Relaxed structures: R-3 YI3(0001) on P-3m1 HfSe2(0001)

1 cell of YI3(0001) on 4 of HfSe2(0001), with [11-20] along [11-20]; the film is strained by +0.0% and +0.0% in the plane and +0.2% along its normal. The learned potential PET-MAD placed the film on the substrate, for up to three pairs of terminations. DFT then relaxed up to 6 Å on each side of the interface, with the rest of the substrate held and the rest of the film rigid, and the same atoms of each slab alone.

The interface (16 Hf, 18 I, 32 Se and 6 Y atoms), relaxed in r2SCAN+rVV10:
72
Lattice="7.5095 0 0 -3.7548 6.5034 0 0 0 56" pbc="T T F"
Se 1.875 1.083 6.626
Se 5.63 1.083 6.626
Se -0.002 4.334 6.626
Se 3.752 4.334 6.626
Hf 1.873 3.245 8.181
Hf 5.628 3.245 8.181
Hf -0.004 6.497 8.181
Hf 3.751 6.497 8.181
Se -0.002 2.17 9.731
Se 3.753 2.17 9.731
Se -1.879 5.422 9.731
Se 1.876 5.422 9.731
Se 1.877 1.084 12.838
Se 5.632 1.084 12.838
Se 0 4.336 12.838
Se 3.755 4.336 12.838
Hf 0 0 14.393
Hf 3.755 0 14.393
Hf -1.877 3.252 14.393
Hf 1.877 3.252 14.393
Se 0 2.168 15.948
Se 3.755 2.168 15.948
Se -1.877 5.419 15.948
Se 1.877 5.419 15.948
Se 1.877 1.084 19.028
Se 5.632 1.084 19.028
Se 0 4.336 19.028
Se 3.755 4.336 19.028
Hf 0 0 20.583
Hf 3.755 0 20.583
Hf -1.877 3.252 20.583
Hf 1.877 3.252 20.583
Se 0 2.168 22.138
Se 3.755 2.168 22.138
Se -1.877 5.419 22.138
Se 1.877 5.419 22.138
Se 1.881 1.076 25.242
Se 5.63 1.076 25.241
Se 0.002 4.335 25.242
Se 3.755 4.33 25.236
Hf 1.879 3.246 26.798
Hf 5.633 3.248 26.796
Hf 0 6.499 26.803
Hf 3.755 6.495 26.797
Se 0 2.159 28.337
Se 3.757 2.167 28.362
Se -1.877 5.414 28.362
Se 1.879 5.412 28.366
I 3.753 0.174 31.924
I 3.884 4.436 31.913
I 0.099 2.378 32.007
Y 2.599 2.351 33.695
Y -1.171 4.526 33.702
I 1.312 4.468 35.435
I 1.415 0.189 35.454
I 5.051 2.419 35.456
I 3.891 0.119 38.883
I 0.01 2.353 38.88
I 3.883 4.59 38.885
Y 6.351 0.187 40.646
Y -1.16 4.523 40.633
I 1.309 0.118 42.395
I 5.18 2.357 42.397
I 1.3 4.589 42.395
I 3.879 0.248 45.842
I 0.132 2.289 45.846
I 3.769 4.519 45.847
Y 6.343 0.184 47.594
Y 2.591 2.351 47.599
I 5.058 2.282 49.35
I 1.299 0.254 49.352
I 1.422 4.521 49.355

The strained slab of R-3 YI3(0001) alone (18 I and 6 Y atoms), relaxed in r2SCAN+rVV10:
24
Lattice="7.5095 0 0 -3.7548 6.5034 0 0 0 30.72" pbc="T T F"
I 3.78 0.177 6.644
I 0.136 2.412 6.64
I 3.894 4.443 6.639
Y 2.601 2.349 8.393
Y -1.152 4.512 8.393
I 1.425 0.182 10.145
I 5.063 2.419 10.152
I 1.308 4.445 10.15
I 3.892 0.112 13.609
I 0.011 2.345 13.606
I 3.884 4.583 13.611
Y 6.353 0.18 15.372
Y -1.158 4.516 15.359
I 1.31 0.111 17.121
I 5.182 2.35 17.123
I 1.302 4.582 17.121
I 3.881 0.241 20.567
I 0.133 2.282 20.572
I 3.77 4.512 20.572
Y 6.345 0.177 22.32
Y 2.592 2.343 22.324
I 1.301 0.247 24.077
I 5.06 2.275 24.076
I 1.424 4.513 24.081
